Relaxed structures: Ni5InSe

In Ni5InSe, one Se atom in 4 was replaced by S, Br or I. All runs used one cell of 28 atoms, in which the atoms and the lattice relaxed.

Ni5InSe (P4/mmm), relaxed in r2SCAN (VASP):
{"group": "P4/mmm", "cell": {"a": 3.724, "c": 6.553}, "sites": [["In", "1c", 0.5, 0.5, 0], ["Ni", "1a", 0, 0, 0], ["Ni", "4i", 0, 0.5, 0.2826], ["Se", "1b", 0, 0, 0.5]]}

Ni5InSe (P4/mmm), relaxed in PBEsol (Quantum ESPRESSO):
{"group": "P4/mmm", "cell": {"a": 3.717, "c": 6.459}, "sites": [["In", "1c", 0.5, 0.5, 0], ["Ni", "1a", 0, 0, 0], ["Ni", "4i", 0, 0.5, 0.2849], ["Se", "1b", 0, 0, 0.5]]}

S substituting for Se in Ni5InSe (P4/mmm), 1 in 4, relaxed in r2SCAN (VASP):
{"group": "I4/mmm", "cell": {"a": 7.441, "c": 12.935}, "sites": [["In", "8f", 0.25, 0.25, 0.25], ["Ni", "4d", 0, 0.5, 0.25], ["Ni", "4e", 0, 0, 0.25], ["Ni", "16n", 0, 0.2422, 0.1037], ["Ni", "16n", 0, 0.2512, 0.3919], ["S", "2a", 0, 0, 0], ["Se", "2b", 0, 0, 0.5], ["Se", "4c", 0, 0.5, 0]]}

S substituting for Se in Ni5InSe (P4/mmm), 1 in 4, relaxed in PBEsol (Quantum ESPRESSO):
{"group": "I4/mmm", "cell": {"a": 7.42, "c": 12.781}, "sites": [["In", "8f", 0.25, 0.25, 0.25], ["Ni", "4d", 0, 0.5, 0.25], ["Ni", "4e", 0, 0, 0.2502], ["Ni", "16n", 0, 0.2421, 0.1028], ["Ni", "16n", 0, 0.2512, 0.3928], ["S", "2a", 0, 0, 0], ["Se", "2b", 0, 0, 0.5], ["Se", "4c", 0, 0.5, 0]]}

Br substituting for Se in Ni5InSe (P4/mmm), 1 in 4, relaxed in r2SCAN (VASP):
{"group": "I4/mmm", "cell": {"a": 7.424, "c": 13.351}, "sites": [["Br", "2a", 0, 0, 0], ["In", "8f", 0.25, 0.25, 0.25], ["Ni", "4d", 0, 0.5, 0.25], ["Ni", "4e", 0, 0, 0.2513], ["Ni", "16n", 0, 0.2491, 0.3913], ["Ni", "16n", 0, 0.2552, 0.1138], ["Se", "2b", 0, 0, 0.5], ["Se", "4c", 0, 0.5, 0]]}

Br substituting for Se in Ni5InSe (P4/mmm), 1 in 4, relaxed in PBEsol (Quantum ESPRESSO):
{"group": "I4/mmm", "cell": {"a": 7.405, "c": 13.151}, "sites": [["Br", "2a", 0, 0, 0], ["In", "8f", 0.25, 0.25, 0.25], ["Ni", "4d", 0, 0.5, 0.25], ["Ni", "4e", 0, 0, 0.251], ["Ni", "16n", 0, 0.2493, 0.3922], ["Ni", "16n", 0, 0.2546, 0.1122], ["Se", "2b", 0, 0, 0.5], ["Se", "4c", 0, 0.5, 0]]}

I substituting for Se in Ni5InSe (P4/mmm), 1 in 4, relaxed in r2SCAN (VASP):
{"group": "I4/mmm", "cell": {"a": 7.455, "c": 13.427}, "sites": [["I", "2a", 0, 0, 0], ["In", "8f", 0.25, 0.25, 0.25], ["Ni", "4d", 0, 0.5, 0.25], ["Ni", "4e", 0, 0, 0.2518], ["Ni", "16n", 0, 0.2483, 0.3906], ["Ni", "16n", 0, 0.2598, 0.1156], ["Se", "2b", 0, 0, 0.5], ["Se", "4c", 0, 0.5, 0]]}

I substituting for Se in Ni5InSe (P4/mmm), 1 in 4, relaxed in PBEsol (Quantum ESPRESSO):
{"group": "I4/mmm", "cell": {"a": 7.423, "c": 13.285}, "sites": [["I", "2a", 0, 0, 0], ["In", "8f", 0.25, 0.25, 0.25], ["Ni", "4d", 0, 0.5, 0.25], ["Ni", "4e", 0, 0, 0.2518], ["Ni", "16n", 0, 0.2485, 0.3916], ["Ni", "16n", 0, 0.2596, 0.1149], ["Se", "2b", 0, 0, 0.5], ["Se", "4c", 0, 0.5, 0]]}
